Relaxed structures: Fm-3m Cu(110) on C2/m CoGe(100)

2 cells of Cu(110) on 1 of CoGe(100), with [001] along [010]; the film is strained by +3.8% and −3.7% in the plane and −0.6% along its normal. The learned potential PET-MAD placed the film on the substrate, for up to three pairs of terminations. DFT then relaxed up to 6 Å on each side of the interface, with the rest of the substrate held and the rest of the film rigid, and the same atoms of each slab alone.

The interface (12 Co, 20 Cu and 12 Ge atoms), relaxed in r2SCAN+rVV10:
44
Lattice="3.704 0 0 0 4.8611 0 0 0 40.96" pbc="T T F"
Ge 3.701 3.121 6.583
Co 1.848 4.34 7.233
Co 1.848 1.952 7.294
Ge 3.701 0.685 7.941
Ge 1.851 3.181 9.32
Co 1.852 0.737 9.47
Co 3.703 4.12 10.642
Ge 3.703 1.685 10.787
Ge 1.852 4.174 12.082
Co 0 0.509 12.879
Co 0 2.94 12.879
Ge 1.852 1.706 13.675
Ge 0 4.174 14.973
Co 0 1.733 15.117
Co 1.852 0.246 16.337
Ge 1.852 2.667 16.482
Ge 0.001 0.261 17.808
Co 1.853 1.472 18.56
Co 1.853 3.895 18.592
Ge 0.001 2.66 19.319
Ge 1.853 0.282 20.642
Co 1.853 2.644 20.835
Co 0.002 1.091 21.962
Ge 0.001 3.558 22.056
Cu 1.854 2.329 23.319
Cu 1.854 4.799 23.321
Cu 0.002 1.134 24.541
Cu 0.002 3.571 24.581
Cu 1.854 2.351 25.798
Cu 1.854 4.779 25.815
Cu 0.002 1.13 27.034
Cu 0.002 3.56 27.058
Cu 1.854 2.34 28.304
Cu 1.854 4.775 28.308
Cu 0.002 1.125 29.558
Cu 0.002 3.556 29.558
Cu 1.855 2.341 30.789
Cu 1.855 4.771 30.789
Cu 0.002 1.126 32.009
Cu 0.002 3.557 32.009
Cu 1.852 2.337 33.309
Cu 1.852 4.768 33.309
Cu 3.704 1.12 34.418
Cu 3.704 3.55 34.418

The slab of C2/m CoGe(100) alone (12 Co and 12 Ge atoms), relaxed in r2SCAN+rVV10:
24
Lattice="3.704 0 0 0 4.8611 0 0 0 28.8" pbc="T T F"
Ge 3.701 3.121 6.667
Co 1.848 4.34 7.318
Co 1.848 1.952 7.378
Ge 3.701 0.685 8.025
Ge 1.851 3.181 9.405
Co 1.852 0.737 9.554
Co 3.703 4.12 10.726
Ge 3.703 1.685 10.871
Ge 1.852 4.174 12.166
Co 0 0.509 12.963
Co 0 2.94 12.963
Ge 1.852 1.706 13.76
Ge 0 4.174 15.057
Co 0 1.733 15.201
Co 1.852 0.246 16.422
Ge 1.852 2.667 16.566
Ge 0 0.275 17.88
Co 1.852 1.475 18.667
Co 1.852 3.89 18.668
Ge 0 2.658 19.443
Ge 1.852 0.297 20.747
Co 1.852 2.741 20.944
Co 0.001 1.312 21.756
Ge 0 3.766 22.12

The strained slab of Fm-3m Cu(110) alone (20 Cu atoms), relaxed in r2SCAN+rVV10:
20
Lattice="3.704 0 0 0 4.8611 0 0 0 24" pbc="T T F"
Cu 1.854 2.322 6.451
Cu 1.854 4.753 6.451
Cu 0.002 1.107 7.569
Cu 0.002 3.538 7.569
Cu 1.855 2.323 8.867
Cu 1.855 4.754 8.867
Cu 0.003 1.108 10.098
Cu 0.003 3.539 10.098
Cu 1.855 2.324 11.369
Cu 1.855 4.754 11.369
Cu 0.003 1.108 12.618
Cu 0.003 3.539 12.618
Cu 1.855 2.324 13.849
Cu 1.855 4.754 13.849
Cu 0.002 1.11 15.069
Cu 0.002 3.54 15.069
Cu 1.853 2.321 16.37
Cu 1.853 4.751 16.37
Cu 0 1.103 17.479
Cu 0 3.534 17.479

The interface (12 Co, 20 Cu and 12 Ge atoms), relaxed in r2SCAN+rVV10:
44
Lattice="3.704 0 0 0 4.8611 0 0 0 43.2" pbc="T T F"
Ge 1.848 3.108 7.583
Co 1.848 0.704 7.862
Co 3.699 4.099 8.804
Ge 3.7 1.676 8.96
Ge 1.849 4.182 10.267
Co 3.702 0.507 11.054
Co 3.702 2.938 11.064
Ge 1.85 1.703 11.842
Ge 0 4.174 13.146
Co 0 1.733 13.29
Co 1.852 0.246 14.51
Ge 1.852 2.667 14.654
Ge 0 0.273 15.952
Co 1.852 1.47 16.748
Co 1.852 3.901 16.748
Ge 0 2.667 17.545
Ge 1.852 0.284 18.852
Co 1.852 2.701 18.982
Co 0.001 1.231 20.205
Ge 0.001 3.654 20.325
Ge 1.853 1.255 21.762
Co 0.001 0.007 22.385
Co 0.001 2.475 22.401
Ge 1.853 3.693 23.2
Cu 0.002 1.242 24.532
Cu 0.002 3.676 24.694
Cu 1.854 0.038 25.808
Cu 1.854 2.461 25.808
Cu 0.003 1.258 27.032
Cu 0.003 3.689 27.113
Cu 1.855 0.057 28.303
Cu 1.855 2.475 28.304
Cu 0.003 1.274 29.554
Cu 0.003 3.704 29.58
Cu 1.855 0.063 30.821
Cu 1.855 2.493 30.821
Cu 0.003 1.278 32.052
Cu 0.003 3.709 32.052
Cu 1.854 0.064 33.272
Cu 1.854 2.494 33.272
Cu 0.001 1.275 34.573
Cu 0.001 3.705 34.573
Cu 1.852 0.057 35.682
Cu 1.852 2.488 35.682

The slab of C2/m CoGe(100) alone (12 Co and 12 Ge atoms), relaxed in r2SCAN+rVV10:
24
Lattice="3.704 0 0 0 4.8611 0 0 0 28.8" pbc="T T F"
Ge 1.848 3.108 6.663
Co 1.848 0.704 6.943
Co 3.699 4.099 7.884
Ge 3.7 1.676 8.041
Ge 1.849 4.182 9.348
Co 3.702 0.507 10.135
Co 3.702 2.938 10.145
Ge 1.85 1.703 10.922
Ge 0 4.174 12.226
Co 0 1.733 12.37
Co 1.852 0.246 13.591
Ge 1.852 2.667 13.734
Ge 0 0.273 15.032
Co 1.852 1.47 15.829
Co 1.852 3.901 15.829
Ge 0 2.667 16.625
Ge 1.852 0.284 17.938
Co 1.852 2.692 18.067
Co 0 1.206 19.346
Ge 0 3.607 19.42
Ge 1.852 1.205 20.872
Co 0 2.429 21.533
Co 0 4.797 21.471
Ge 1.852 3.639 22.129
